Computed properties of MgZn3Y2Si4 (Fmmm)

This crystal was built from Mg2YSi2 (P4/mmm; itself a constructed crystal) by replacing 75% of the Mg by Zn in an ordered pattern.

r2SCAN: meta-GGA DFT (our DFT code), gave the structure
HSE06: hybrid DFT (our DFT code), relaxed for itself
PBEsol: plane-wave DFT (our DFT code), relaxed for itself
PET-MAD-S 1.6: machine-learned potential, relaxed for itself

Computing times, on virtual CPUs of a shared AMD EPYC server
Method | k-points | One run
r2SCAN (our DFT code) | 6×6×6 | 56 s on 1 CPU
PBEsol (our DFT code) | 6×6×6 | 30 s on 1 CPU
r2SCAN-L (VASP) | 6×6×6 | not given
HSE06 (our DFT code) | 6×6×6 | 44 s on 6 CPUs
HSE12 (our DFT code) | 6×6×6 | 54 s on 6 CPUs
PET-MAD-S 1.6 | n/a | under 1 s on 1 CPU
One run is the wall time to compute the 10-atom cell from scratch, at fixed geometry with those k-points, plus any analysis of its bands, orbitals and charges, which differs between methods.

HSE06 tends to make a metal's bands too wide and its moments too large, so a GGA is often nearer to measurement. The density of states is a broadened average over interpolated bands, and can be 20% or more from the value at the Fermi level itself.

Property | r2SCAN | HSE06 | PBEsol | PET-MAD-S 1.6
Formation energy (eV/atom) | −0.367 | −0.370 | −0.386 | −0.397
Volume per atom (Å³) | 17.99 | 18.19 | 17.58 | 17.87
Bulk modulus (GPa) | n/a | 86 | 89 | 77
Density of states within 0.4 eV of E_F (states/eV per atom) | 0.28 | 0.24 | 0.32 | n/a
Shear modulus (GPa) | n/a | n/a | 41 | 39
Debye temperature from elasticity (K) | n/a | n/a | 375 | 365

It has no band gap in r2SCAN, and the states at the Fermi level are mainly Si p and Y d. It has none in HSE06 or HSE12 either.

At 0 K, r2SCAN finds no imaginary vibration at the zone centre, though PET-MAD-S 1.6 finds it unstable, with imaginary vibration at the zone centre (down to 43i cm⁻¹).

The crystal is orthorhombic (Fmmm). Its primitive cell in extended XYZ format, in Å:
10
Lattice="3.9565 -4.105 0 3.9565 4.105 0 -3.9565 0 5.5383" pbc="T T T"
Zn 0 -2.052 2.769
Zn 0 2.052 2.769
Zn -1.978 0 2.769
Mg 1.978 0 2.769
Si 1.978 2.069 1.143
Si 1.978 -2.069 1.143
Si 1.978 2.069 4.395
Si 1.978 -2.069 4.395
Y 0 0 0
Y 3.956 0 0